Relaxed surfaces of TiSi39C40 (Pm)

Miller indices refer to the conventional cell with roughly a = 10.7 Å, b = 3.1 Å, c = 25.2 Å, beta = 90.0°. A slab's termination, or an adsorbate's site, needn't be the most stable one. Unless it was free, the lattice is the bulk crystal's, which may come from another functional.

A (001) slab (40 C, 39 Si and 1 Ti atoms), relaxed in r2SCAN with the first 48 atoms held:
80
Lattice="3.0851 0 0 0 10.6983 0 0 0 38.0207" pbc="T T F"
Si 0 0.01 12.416
Si 1.543 2.687 12.424
Si 0 5.354 12.412
Si 1.543 8.023 12.417
C 1.543 0.9 13.042
C 0 3.576 13.049
C 1.543 6.244 13.042
C 0 8.922 13.037
Si 1.543 0.899 14.932
Si 0 3.575 14.935
Si 1.543 6.246 14.93
Si 0 8.923 14.928
C 0 1.791 15.557
C 1.543 4.466 15.56
C 0 7.14 15.555
C 1.543 9.814 15.555
Si 0 1.791 17.446
Si 1.543 4.466 17.448
Si 0 7.141 17.444
Si 1.543 9.815 17.444
C 0 0.008 18.07
C 1.543 2.683 18.072
C 0 5.358 18.072
C 1.543 8.032 18.07
Si 0 0.009 19.959
Si 1.543 2.684 19.961
Si 0 5.359 19.96
Si 1.543 8.033 19.959
C 1.543 0.901 20.585
C 0 3.576 20.586
C 1.543 6.251 20.585
C 0 8.925 20.584
Si 1.543 0.901 22.474
Si 0 3.577 22.475
Si 1.543 6.251 22.473
Si 0 8.925 22.473
C 0 1.794 23.1
C 1.543 4.469 23.1
C 0 7.142 23.099
C 1.543 9.817 23.099
Si 0 1.794 24.989
Si 1.543 4.47 24.989
Si 0 7.142 24.987
Si 1.543 9.817 24.987
C 0 0.01 25.613
C 1.543 2.689 25.613
C 0 5.361 25.618
C 1.543 8.033 25.612
Ti 0 0.073 7.192
Si 1.543 8.144 7.158
Si 1.543 2.487 7.281
Si 0 5.386 7.69
C 1.543 4.416 7.861
C 0 7.17 7.883
C 0 1.851 8.126
C 1.543 9.805 8.051
Si 0 7.177 9.834
Si 0 1.774 9.939
Si 1.543 4.415 9.902
Si 1.543 9.835 9.896
C 0 5.352 10.463
C 1.543 8.03 10.499
C 0 0.002 10.557
C 1.543 2.679 10.554
Si 0 0.012 27.521
Si 1.543 2.687 27.521
Si 0 5.361 27.525
Si 1.543 8.035 27.521
C 1.543 0.904 28.078
C 0 3.579 28.08
C 1.543 6.254 28.081
C 0 8.928 28.078
Si 1.543 0.899 30.081
Si 0 3.574 30.084
Si 1.543 6.248 30.085
Si 0 8.923 30.081
C 0 0.007 30.429
C 1.543 2.681 30.431
C 0 5.356 30.433
C 1.543 8.031 30.431

A (001) slab (40 C, 39 Si and 1 Ti atoms), relaxed in r2SCAN with the first 48 atoms held:
80
Lattice="3.0851 0 0 0 10.6983 0 0 0 38.0356" pbc="T T F"
Si 1.543 4.467 12.435
Si 0 7.129 12.434
Si 0 1.819 12.46
Si 1.543 9.792 12.467
C 0 0.014 13.071
C 1.543 2.692 13.095
C 0 5.353 13.073
C 1.543 8.015 13.083
Si 0 0.01 14.968
Si 1.543 2.687 14.976
Si 0 5.354 14.964
Si 1.543 8.023 14.969
C 1.543 0.9 15.594
C 0 3.576 15.6
C 1.543 6.244 15.594
C 0 8.922 15.589
Si 1.543 0.899 17.483
Si 0 3.575 17.487
Si 1.543 6.246 17.482
Si 0 8.923 17.48
C 0 1.791 18.109
C 1.543 4.466 18.112
C 0 7.14 18.106
C 1.543 9.814 18.107
Si 0 1.791 19.998
Si 1.543 4.466 19.999
Si 0 7.141 19.996
Si 1.543 9.815 19.996
C 0 0.008 20.622
C 1.543 2.683 20.624
C 0 5.358 20.624
C 1.543 8.032 20.621
Si 0 0.009 22.511
Si 1.543 2.684 22.512
Si 0 5.359 22.512
Si 1.543 8.033 22.51
C 1.543 0.901 23.137
C 0 3.576 23.138
C 1.543 6.251 23.137
C 0 8.925 23.136
Si 1.543 0.901 25.026
Si 0 3.577 25.027
Si 1.543 6.251 25.025
Si 0 8.925 25.025
C 0 1.794 25.652
C 1.543 4.469 25.652
C 0 7.142 25.651
C 1.543 9.817 25.65
Si 1.543 6.235 7.211
C 0 10.691 7.46
Si 0 3.619 7.659
Si 0 8.923 7.73
Si 1.543 0.851 7.785
C 1.543 2.695 7.907
C 0 5.374 7.991
C 1.543 7.99 7.975
Si 0 5.353 9.914
Si 1.543 7.997 9.928
Ti 0 10.695 9.855
Si 1.543 2.708 9.983
C 1.543 4.49 10.531
C 0 7.094 10.53
C 0 1.936 10.593
C 1.543 9.682 10.616
Si 0 1.794 27.555
Si 1.543 4.469 27.555
Si 0 7.143 27.554
Si 1.543 9.817 27.554
C 0 0.011 28.141
C 1.543 2.686 28.142
C 0 5.361 28.142
C 1.543 8.035 28.141
Si 0 0.014 30.133
Si 1.543 2.688 30.134
Si 0 5.363 30.134
Si 1.543 8.037 30.132
C 1.543 0.906 30.495
C 0 3.581 30.495
C 1.543 6.255 30.495
C 0 8.929 30.494

A (20-1) slab (80 C, 78 Si and 2 Ti atoms), relaxed in r2SCAN with the first 60 atoms held:
160
Lattice="3.0851 0 0 0 51.5462 0 0 0 25.7523" pbc="T T F"
Si 0 14.415 11.018
Si 0 40.19 11.018
C 1.543 18.908 11.064
C 1.543 44.682 11.058
Si 1.543 11.77 11.367
C 0 16.262 11.411
Ti 0 24.617 11.371
Si 1.543 37.544 11.368
C 0 42.038 11.411
Si 0 50.436 11.366
Si 0 9.124 11.717
Si 0 34.899 11.716
C 0 0.741 11.756
C 1.543 13.617 11.76
C 0 26.604 11.773
C 1.543 39.392 11.761
Si 1.543 6.48 12.067
C 0 10.972 12.11
Si 1.543 32.254 12.065
C 0 36.747 12.109
Si 0 3.831 12.413
Si 0 29.608 12.416
C 1.543 8.327 12.46
C 1.543 34.102 12.458
Si 0 21.782 12.615
Si 0 47.588 12.582
Si 1.543 1.18 12.758
C 0 5.679 12.808
Si 1.543 26.972 12.773
C 0 31.457 12.807
Si 1.543 19.14 12.94
Si 1.543 44.923 12.929
C 0 49.452 12.951
C 0 23.584 13.101
C 1.543 3.033 13.154
C 1.543 28.826 13.17
Si 0 16.499 13.286
C 1.543 20.979 13.337
Si 0 42.279 13.285
C 1.543 46.769 13.313
Si 1.543 13.856 13.634
Si 1.543 39.633 13.634
C 0 18.344 13.679
C 0 44.129 13.679
Si 1.543 49.888 13.937
Si 0 11.213 13.984
C 1.543 15.702 14.027
Si 1.543 24.084 14.026
Si 0 36.987 13.983
C 1.543 41.481 14.027
Si 1.543 8.569 14.333
Si 1.543 34.341 14.332
C 1.543 0.186 14.367
C 0 13.06 14.377
C 1.543 25.952 14.375
C 0 38.835 14.376
Si 0 5.924 14.681
C 1.543 10.416 14.726
Si 0 31.696 14.682
C 1.543 36.189 14.725
Si 0 23.061 7.522
Si 0 48.824 7.575
Si 0 17.583 7.83
C 0 24.76 7.761
Si 0 43.357 7.831
C 1.543 22.107 7.928
C 0 50.503 7.889
Si 1.543 20.295 7.959
Si 1.543 46.067 7.968
C 1.543 47.881 7.983
C 0 19.46 8.407
C 0 45.228 8.404
Si 0 12.284 8.547
Si 1.543 25.383 8.549
Si 0 38.061 8.548
C 1.543 16.843 8.745
C 1.543 42.617 8.743
Si 1.543 51.116 8.673
Si 1.543 15.056 8.751
Si 1.543 40.83 8.751
C 0 14.149 9.073
C 0 39.925 9.075
C 1.543 1.313 9.208
C 1.543 27.097 9.17
Si 0 6.959 9.316
Si 0 32.743 9.301
Si 1.543 9.744 9.443
C 1.543 11.536 9.441
Si 1.543 35.524 9.442
C 1.543 37.314 9.441
C 0 8.83 9.755
C 0 34.612 9.756
Si 1.543 4.355 9.999
Si 1.543 22.408 9.972
Si 1.543 30.151 10.014
Si 1.543 48.209 10.007
Si 0 1.691 10.076
C 1.543 6.193 10.139
Si 0 27.471 10.05
C 1.543 31.98 10.136
C 1.543 24.207 10.193
Si 0 45.489 10.346
Si 0 19.712 10.354
C 1.543 50.024 10.365
C 0 3.557 10.523
C 0 29.343 10.511
Si 1.543 17.053 10.67
C 0 21.571 10.677
Si 1.543 42.829 10.668
C 0 47.342 10.678
C 0 7.757 15.017
C 0 33.533 15.012
Si 1.543 3.23 15.057
Si 1.543 29.055 15.057
Si 1.543 46.961 15.18
Si 1.543 21.187 15.264
Si 0 0.556 15.391
C 1.543 5.094 15.381
Si 0 26.421 15.359
C 1.543 30.897 15.395
C 1.543 48.846 15.433
C 1.543 23.064 15.635
Si 0 18.67 15.678
Si 0 44.51 15.717
C 0 2.413 15.755
C 0 28.238 15.759
C 0 20.496 15.898
Si 1.543 15.975 15.972
Si 1.543 41.839 15.966
C 0 46.402 16.001
C 1.543 17.8 16.111
C 1.543 43.666 16.156
Si 0 13.309 16.336
Si 0 39.15 16.324
C 0 40.988 16.443
C 0 15.135 16.467
Si 0 23.493 16.478
Ti 0 48.731 16.581
Si 1.543 10.642 16.703
Si 1.543 36.488 16.695
C 1.543 12.464 16.824
C 1.543 38.314 16.82
Si 0 7.968 16.995
Si 0 33.814 16.974
C 0 50.876 17.038
C 0 25.243 17.086
C 0 9.786 17.169
C 0 35.635 17.153
Si 1.543 5.288 17.379
Si 1.543 31.143 17.393
C 1.543 7.114 17.481
C 1.543 32.974 17.467
Si 1.543 0.059 17.738
Si 0 2.583 17.735
Si 0 28.486 17.729
C 0 4.418 17.842
Si 1.543 25.962 17.814
C 0 30.3 17.877
C 1.543 1.727 18.216
C 1.543 27.627 18.218

A (10-2) slab (80 C, 78 Si and 2 Ti atoms), relaxed in r2SCAN with the first 74 atoms held:
160
Lattice="3.0851 0 0 0 33.0761 0 0 0 30.6157" pbc="T T F"
Si 0 1.922 11.711
C 1.543 14.305 11.701
C 0 7.585 11.842
C 0 24.135 11.844
Si 1.543 28.277 11.859
C 1.543 0.868 11.986
C 0 27.219 12.125
Si 1.543 17.857 12.348
Si 0 11.13 12.514
Si 1.543 20.988 12.625
Si 1.543 4.416 12.659
C 0 16.801 12.659
C 1.543 10.077 12.788
Si 0 30.771 12.801
C 0 3.362 12.934
Si 1.543 24.046 12.933
C 1.543 29.716 13.079
Si 1.543 13.619 13.463
C 1.543 19.339 13.461
Si 0 6.91 13.607
Si 1.543 0.189 13.749
C 0 12.568 13.736
C 1.543 5.856 13.882
C 1.543 22.407 13.878
Si 0 26.543 13.888
C 0 32.211 14.024
C 1.543 25.49 14.161
Si 0 16.099 14.431
Si 1.543 9.405 14.553
Si 0 2.684 14.697
C 1.543 15.05 14.685
Ti 0 19.185 14.681
C 0 8.35 14.83
Si 1.543 29.039 14.841
C 1.543 1.629 14.971
Si 0 22.325 14.975
C 0 27.983 15.112
Si 0 11.902 15.503
Si 1.543 5.178 15.645
C 0 17.455 15.714
C 1.543 10.846 15.774
Si 0 31.533 15.787
C 0 4.124 15.919
Si 1.543 24.82 15.928
C 0 20.743 15.978
C 1.543 30.479 16.063
C 0 23.771 16.203
Si 1.543 14.403 16.465
Si 0 7.674 16.594
Si 1.543 0.951 16.735
C 0 13.344 16.727
Si 1.543 17.456 16.765
C 1.543 6.619 16.868
Si 0 27.31 16.878
Si 1.543 20.593 17.033
C 0 32.973 17.01
C 1.543 26.257 17.152
Si 1.543 10.17 17.534
Si 0 3.445 17.682
C 1.543 15.839 17.71
C 0 9.115 17.818
Si 1.543 29.803 17.826
C 1.543 2.391 17.957
C 1.543 18.934 17.959
Si 0 23.082 17.969
C 0 28.749 18.101
C 1.543 22.035 18.262
Si 0 12.68 18.494
Si 1.543 5.939 18.631
C 1.543 11.612 18.749
Si 0 15.765 18.775
Si 0 32.296 18.773
C 0 4.885 18.905
Si 1.543 25.578 18.916
C 1.543 17.804 7.634
Si 0 18.676 7.655
C 0 11.053 7.775
Si 1.543 11.91 7.783
C 0 25.361 7.833
C 1.543 4.329 7.907
Si 0 5.186 7.92
C 0 26.739 7.982
C 0 30.731 8.044
Si 1.543 31.569 8.044
Si 1.543 21.375 8.301
C 0 20.339 8.478
C 1.543 13.578 8.624
Si 0 14.578 8.569
Si 1.543 24.635 8.574
Si 1.543 7.852 8.702
C 0 6.853 8.763
Si 1.543 27.336 8.844
C 1.543 0.155 8.883
Si 0 1.134 8.869
Si 1.543 17.099 9.342
C 1.543 22.899 9.409
Si 0 10.361 9.49
Si 1.543 3.653 9.628
C 0 16.053 9.679
Si 0 29.922 9.717
C 1.543 9.319 9.82
C 0 2.611 9.954
C 1.543 25.85 10.003
C 1.543 28.88 9.997
Si 0 19.627 10.338
Si 1.543 12.86 10.5
Si 0 22.77 10.549
Si 0 6.141 10.643
C 1.543 18.54 10.588
C 0 11.8 10.746
Si 1.543 32.471 10.79
C 1.543 5.084 10.886
Si 0 25.771 10.986
C 0 31.401 11.001
Si 0 15.365 11.443
C 0 21.119 11.489
Si 1.543 8.64 11.584
C 1.543 31.242 19.015
Si 0 18.83 19.083
C 0 24.522 19.163
Si 0 8.417 19.611
Si 1.543 1.695 19.728
C 0 14.127 19.694
C 1.543 7.397 19.862
Si 0 28.054 19.867
C 0 0.653 19.987
C 0 17.157 20.01
Si 1.543 21.322 20.016
C 1.543 27.012 20.131
C 0 20.278 20.279
Si 1.543 10.928 20.473
Si 0 4.246 20.705
C 0 9.946 20.773
Si 1.543 14.012 20.762
Si 1.543 30.61 20.813
C 1.543 3.2 20.932
Si 0 23.88 20.962
Si 1.543 17.107 21.123
C 0 29.568 21.068
C 1.543 22.835 21.225
C 1.543 12.382 21.649
C 0 5.696 21.792
Si 1.543 6.658 21.777
C 1.543 32.066 21.903
Si 0 33.026 21.909
C 0 25.347 22.042
Si 1.543 26.309 22.048
C 1.543 15.418 22.081
C 1.543 18.58 22.177
Si 0 19.541 22.179
Si 1.543 2.238 22.499
Si 0 9.184 22.55
Si 0 28.604 22.634
C 1.543 8.268 22.677
Ti 0 12.051 22.797
Si 1.543 21.846 22.779
C 0 1.493 22.924
Si 0 14.735 22.933
C 1.543 27.857 23.056
C 0 21.094 23.193

A (10-1) slab (80 C, 78 Si and 2 Ti atoms), relaxed in r2SCAN with the first 97 atoms held:
160
Lattice="3.0851 0 0 0 27.3913 0 0 0 34.9166" pbc="T T F"
C 0 24.034 11.665
Si 1.543 27.285 12.101
Si 0 2.561 12.27
Si 1.543 5.228 12.436
Si 0 7.891 12.597
Si 1.543 24.273 12.717
C 1.543 1.637 12.844
Si 1.543 10.554 12.759
Si 0 13.217 12.922
C 0 4.3 13.01
Si 1.543 15.88 13.084
C 1.543 6.966 13.174
C 0 9.629 13.336
Si 0 18.543 13.25
Si 1.543 21.203 13.385
C 1.543 12.292 13.498
C 1.543 26.001 13.491
C 0 14.955 13.661
C 1.543 17.619 13.825
C 0 20.286 13.996
C 1.543 22.948 14.006
Si 0 26.249 14.563
Si 1.543 1.524 14.73
Si 0 4.183 14.896
Si 1.543 6.846 15.059
Si 0 9.507 15.221
Ti 0 23.164 15.217
C 0 0.604 15.304
Si 1.543 12.169 15.383
C 1.543 3.26 15.471
Si 0 14.83 15.546
C 0 5.921 15.634
Si 1.543 17.488 15.711
C 1.543 8.583 15.797
Si 0 20.143 15.897
C 0 11.245 15.96
C 0 25.038 15.991
C 1.543 13.906 16.121
C 0 16.566 16.284
C 1.543 19.217 16.451
C 0 21.82 16.718
Si 1.543 25.208 17.043
Si 0 0.472 17.196
Si 1.543 3.137 17.357
Si 0 5.799 17.52
Si 1.543 8.463 17.683
Si 1.543 22.134 17.721
Si 0 11.126 17.845
C 1.543 26.951 17.787
C 0 2.212 17.932
Si 1.543 13.789 18.006
C 1.543 4.875 18.096
Si 0 16.456 18.17
C 0 7.538 18.258
Si 1.543 19.13 18.343
C 1.543 10.201 18.421
C 1.543 23.9 18.421
C 0 12.865 18.584
C 1.543 15.528 18.742
C 0 18.196 18.908
C 1.543 20.871 19.104
Si 0 24.141 19.49
Si 1.543 26.818 19.662
Si 0 2.089 19.819
Si 1.543 4.752 19.981
Si 0 7.416 20.144
Si 0 21.117 20.143
C 0 25.887 20.231
Si 1.543 10.08 20.306
C 1.543 1.164 20.398
Si 0 12.744 20.47
C 0 3.827 20.557
Si 1.543 15.407 20.624
C 1.543 6.491 20.72
Si 0 18.089 20.793
C 0 9.154 20.882
C 0 22.86 20.88
C 1.543 11.819 21.045
C 0 14.485 21.209
C 1.543 17.146 21.354
C 0 19.848 21.511
Si 1.543 23.099 21.947
Si 0 25.767 22.115
Si 1.543 1.042 22.282
Si 0 3.705 22.443
Si 1.543 6.368 22.605
Si 1.543 20.088 22.562
C 1.543 24.843 22.69
Si 0 9.031 22.767
C 0 0.115 22.855
Si 1.543 11.695 22.93
C 1.543 2.78 23.02
Si 0 14.358 23.096
C 0 5.444 23.181
Si 1.543 17.017 23.231
C 1.543 8.106 23.343
C 1.543 21.816 23.337
Si 1.543 6.933 7.324
Si 1.543 12.549 7.612
Si 0 4.105 7.718
Si 0 9.783 8.004
C 1.543 3.09 8.093
C 0 5.983 8.054
C 1.543 8.794 8.14
Si 0 15.126 8.111
Si 0 20.631 8.148
C 0 11.567 8.328
Si 1.543 17.897 8.527
C 1.543 1.661 8.564
C 1.543 14.258 8.589
C 0 16.932 8.634
C 1.543 19.673 8.789
Si 1.543 23.332 8.756
C 0 22.337 8.99
C 1.543 24.972 9.284
Si 0 1.169 9.522
Si 1.543 3.575 9.987
Si 0 6.175 9.954
Si 1.543 8.853 10.14
Si 0 25.355 10.19
Si 0 11.517 10.258
C 0 2.765 10.513
Si 1.543 14.196 10.478
C 1.543 5.338 10.566
Si 0 16.897 10.643
C 0 7.937 10.675
Si 1.543 19.559 10.737
C 1.543 10.613 10.856
C 0 27.12 10.918
C 0 13.269 11.019
Si 0 22.284 10.953
C 1.543 15.956 11.19
C 0 18.651 11.346
C 1.543 21.307 11.47
C 0 10.777 23.46
C 1.543 13.431 23.623
C 1.543 18.77 23.847
C 0 16.134 23.87
Si 0 22.129 24.385
Si 1.543 24.729 24.65
Si 0 0.032 24.813
Si 1.543 2.662 25.018
C 0 23.83 24.96
Si 0 5.341 25.127
Ti 0 18.895 25.078
C 1.543 26.506 25.093
C 0 1.764 25.336
Si 1.543 7.991 25.343
C 1.543 4.432 25.442
Si 0 10.641 25.426
C 0 7.082 25.635
Si 1.543 13.34 25.609
C 1.543 9.749 25.781
C 0 12.416 25.856
Si 0 15.874 25.862
C 0 20.933 25.883
C 1.543 15.029 26.226
C 0 17.56 26.747
Si 1.543 20.508 26.709
Si 1.543 18.295 27.318

A (10-1) slab (80 C, 78 Si and 2 Ti atoms), relaxed in r2SCAN with the first 97 atoms held:
160
Lattice="3.0851 0 0 0 27.3913 0 0 0 34.9166" pbc="T T F"
C 0 24.034 11.665
Si 1.543 27.285 12.101
Si 0 2.561 12.27
Si 1.543 5.228 12.436
Si 0 7.891 12.597
Si 1.543 24.273 12.717
C 1.543 1.637 12.844
Si 1.543 10.554 12.759
Si 0 13.217 12.922
C 0 4.3 13.01
Si 1.543 15.88 13.084
C 1.543 6.966 13.174
C 0 9.629 13.336
Si 0 18.543 13.25
Si 1.543 21.203 13.385
C 1.543 12.292 13.498
C 1.543 26.001 13.491
C 0 14.955 13.661
C 1.543 17.619 13.825
C 0 20.286 13.996
C 1.543 22.948 14.006
Si 0 26.249 14.563
Si 1.543 1.524 14.73
Si 0 4.183 14.896
Si 1.543 6.846 15.059
Si 0 9.507 15.221
Ti 0 23.164 15.217
C 0 0.604 15.304
Si 1.543 12.169 15.383
C 1.543 3.26 15.471
Si 0 14.83 15.546
C 0 5.921 15.634
Si 1.543 17.488 15.711
C 1.543 8.583 15.797
Si 0 20.143 15.897
C 0 11.245 15.96
C 0 25.038 15.991
C 1.543 13.906 16.121
C 0 16.566 16.284
C 1.543 19.217 16.451
C 0 21.82 16.718
Si 1.543 25.208 17.043
Si 0 0.472 17.196
Si 1.543 3.137 17.357
Si 0 5.799 17.52
Si 1.543 8.463 17.683
Si 1.543 22.134 17.721
Si 0 11.126 17.845
C 1.543 26.951 17.787
C 0 2.212 17.932
Si 1.543 13.789 18.006
C 1.543 4.875 18.096
Si 0 16.456 18.17
C 0 7.538 18.258
Si 1.543 19.13 18.343
C 1.543 10.201 18.421
C 1.543 23.9 18.421
C 0 12.865 18.584
C 1.543 15.528 18.742
C 0 18.196 18.908
C 1.543 20.871 19.104
Si 0 24.141 19.49
Si 1.543 26.818 19.662
Si 0 2.089 19.819
Si 1.543 4.752 19.981
Si 0 7.416 20.144
Si 0 21.117 20.143
C 0 25.887 20.231
Si 1.543 10.08 20.306
C 1.543 1.164 20.398
Si 0 12.744 20.47
C 0 3.827 20.557
Si 1.543 15.407 20.624
C 1.543 6.491 20.72
Si 0 18.089 20.793
C 0 9.154 20.882
C 0 22.86 20.88
C 1.543 11.819 21.045
C 0 14.485 21.209
C 1.543 17.146 21.354
C 0 19.848 21.511
Si 1.543 23.099 21.947
Si 0 25.767 22.115
Si 1.543 1.042 22.282
Si 0 3.705 22.443
Si 1.543 6.368 22.605
Si 1.543 20.088 22.562
C 1.543 24.843 22.69
Si 0 9.031 22.767
C 0 0.115 22.855
Si 1.543 11.695 22.93
C 1.543 2.78 23.02
Si 0 14.358 23.096
C 0 5.444 23.181
Si 1.543 17.017 23.231
C 1.543 8.106 23.343
C 1.543 21.816 23.337
Si 1.543 6.932 7.344
Si 1.543 12.499 7.591
Si 0 4.095 7.708
C 0 5.978 8.048
Si 0 9.769 8.014
C 1.543 3.087 8.097
C 1.543 8.783 8.139
Si 0 20.649 8.126
Si 0 15.157 8.194
C 0 11.553 8.341
C 1.543 14.256 8.535
Si 1.543 17.921 8.523
C 1.543 1.657 8.567
C 0 16.956 8.654
C 1.543 19.689 8.796
Si 1.543 23.339 8.755
C 0 22.345 8.99
C 1.543 24.979 9.284
Si 0 1.166 9.524
Si 1.543 3.574 9.985
Si 0 6.175 9.955
Si 1.543 8.854 10.143
Si 0 25.357 10.191
Si 0 11.511 10.258
C 0 2.766 10.513
Si 1.543 14.195 10.462
C 1.543 5.338 10.564
C 0 7.936 10.677
Si 0 16.903 10.655
Si 1.543 19.565 10.738
C 1.543 10.612 10.861
C 0 27.121 10.92
C 0 13.27 11.009
Si 0 22.286 10.95
C 1.543 15.955 11.186
C 0 18.654 11.349
C 1.543 21.31 11.472
C 0 10.775 23.463
C 1.543 13.435 23.626
C 1.543 18.772 23.845
C 0 16.134 23.867
Si 0 22.122 24.383
Si 1.543 24.729 24.65
Si 0 0.01 24.823
Si 1.543 2.663 24.994
C 0 23.826 24.953
Si 0 5.326 25.146
Ti 0 18.877 25.08
C 1.543 26.49 25.125
C 0 1.758 25.314
Si 1.543 7.983 25.319
Si 0 10.635 25.443
C 1.543 4.418 25.462
C 0 7.075 25.632
Si 1.543 13.317 25.605
C 1.543 9.737 25.78
C 0 12.398 25.888
Si 0 15.871 25.858
C 0 20.928 25.877
C 1.543 15.02 26.203
Si 1.543 20.492 26.697
C 0 17.549 26.752
Si 1.543 18.291 27.326

A (10-3) slab (80 C, 78 Si and 2 Ti atoms), relaxed in r2SCAN with the first 57 atoms held:
160
Lattice="3.0851 0 0 0 40.8249 0 0 0 27.9106" pbc="T T F"
C 1.543 2.044 11.571
C 0 30.443 11.642
Si 0 39.585 11.708
Si 1.543 27.165 11.794
C 0 26.08 11.851
Si 1.543 22.818 12.02
C 0 21.73 12.081
Si 1.543 18.459 12.246
C 0 17.37 12.304
C 0 37.793 12.307
Si 1.543 34.553 12.444
C 0 13.011 12.528
Si 1.543 14.099 12.469
Si 1.543 9.741 12.696
C 0 8.654 12.754
Si 1.543 5.384 12.92
C 1.543 32.77 12.934
C 0 4.297 12.978
Si 1.543 1.023 13.149
Si 0 29.401 13.237
C 0 40.758 13.199
C 1.543 28.323 13.277
Si 1.543 37.488 13.357
C 1.543 23.986 13.504
Si 0 25.075 13.45
C 1.543 19.626 13.732
Si 0 20.714 13.674
Si 0 16.353 13.896
C 1.543 15.265 13.955
C 1.543 35.693 13.956
Si 0 11.995 14.121
Ti 0 32.375 14.099
C 1.543 10.908 14.181
Si 0 7.638 14.347
C 1.543 6.551 14.405
C 1.543 2.189 14.633
Si 0 3.279 14.57
C 0 30.474 14.765
C 1.543 38.657 14.849
Si 0 39.744 14.792
C 0 26.243 14.937
Si 1.543 27.334 14.891
Si 0 35.394 15.014
Si 1.543 22.972 15.094
C 0 21.882 15.161
Si 1.543 18.608 15.323
C 0 17.52 15.382
Si 1.543 14.249 15.547
C 0 13.161 15.607
C 0 33.643 15.681
C 0 8.805 15.832
Si 1.543 9.893 15.774
Si 1.543 30.265 15.796
Si 1.543 5.534 15.997
C 0 4.445 16.056
Si 1.543 1.174 16.223
C 0 0.085 16.278
Ti 0 0.599 7.394
C 1.543 2.202 7.384
C 1.543 19.361 7.587
Si 0 20.185 7.745
C 1.543 14.986 7.812
C 1.543 10.63 8.041
Si 0 15.829 8.001
C 0 39.493 8.124
C 1.543 6.278 8.244
Si 0 11.479 8.227
Si 0 2.818 8.33
Si 0 7.127 8.438
C 0 34.771 8.361
Si 1.543 35.641 8.543
C 0 30.338 8.578
C 0 25.938 8.779
Si 1.543 31.203 8.75
C 0 21.657 8.897
Si 1.543 26.806 8.97
Si 1.543 38.948 9.021
Si 1.543 18.29 9.106
Si 1.543 22.616 9.092
C 0 17.237 9.204
C 0 1.086 9.275
Si 1.543 13.934 9.341
C 0 12.877 9.435
Si 1.543 9.575 9.565
Si 1.543 5.172 9.72
C 0 8.515 9.654
C 1.543 37.101 9.67
C 0 4.068 9.787
C 1.543 32.611 9.934
Si 0 33.699 9.869
Si 0 29.282 10.089
Si 1.543 0.807 10.198
C 1.543 28.206 10.177
Si 0 24.939 10.331
C 1.543 23.847 10.437
C 1.543 19.468 10.631
Si 0 20.543 10.625
C 1.543 39.865 10.713
Si 0 16.183 10.834
Si 0 36.724 10.753
C 1.543 15.102 10.873
C 1.543 10.74 11.098
Si 0 11.826 11.061
C 1.543 6.342 11.29
Si 0 7.45 11.271
C 0 34.893 11.379
Si 0 3.112 11.481
Si 1.543 31.546 11.552
C 1.543 28.486 16.38
Si 1.543 37.639 16.433
Si 0 25.193 16.516
C 0 36.551 16.509
C 1.543 24.125 16.563
Si 1.543 33.269 16.693
C 1.543 19.778 16.806
Si 0 20.873 16.76
C 1.543 15.41 17.029
Si 0 16.496 16.967
Si 0 12.136 17.189
C 1.543 11.054 17.256
C 1.543 31.413 17.301
Si 0 7.768 17.423
Si 0 28.143 17.376
C 1.543 6.698 17.479
C 1.543 2.393 17.726
Si 0 3.471 17.681
C 1.543 38.848 17.936
Si 0 39.912 17.919
C 0 26.393 17.975
C 1.543 34.487 18.195
Si 0 35.556 18.164
C 0 22.111 18.27
Si 1.543 23.208 18.26
Si 0 31.096 18.396
C 0 17.712 18.467
Si 1.543 18.779 18.455
C 0 13.351 18.693
Si 1.543 14.411 18.679
C 0 8.997 18.919
Si 1.543 10.053 18.904
C 0 4.688 19.034
Si 1.543 26.088 19.023
C 0 29.258 18.958
Si 1.543 1.123 19.056
Si 1.543 5.632 19.223
C 0 0.289 19.325
Si 1.543 37.595 19.285
Si 1.543 33.166 19.467
Si 0 20.828 19.591
C 1.543 24.406 19.65
C 0 36.766 19.56
Si 1.543 28.496 19.699
C 0 32.354 19.724
Si 0 16.448 19.813
C 1.543 19.99 19.848
Si 0 12.088 20.041
C 1.543 15.619 20.082
Si 0 7.74 20.269
C 1.543 11.263 20.309
C 1.543 6.93 20.539
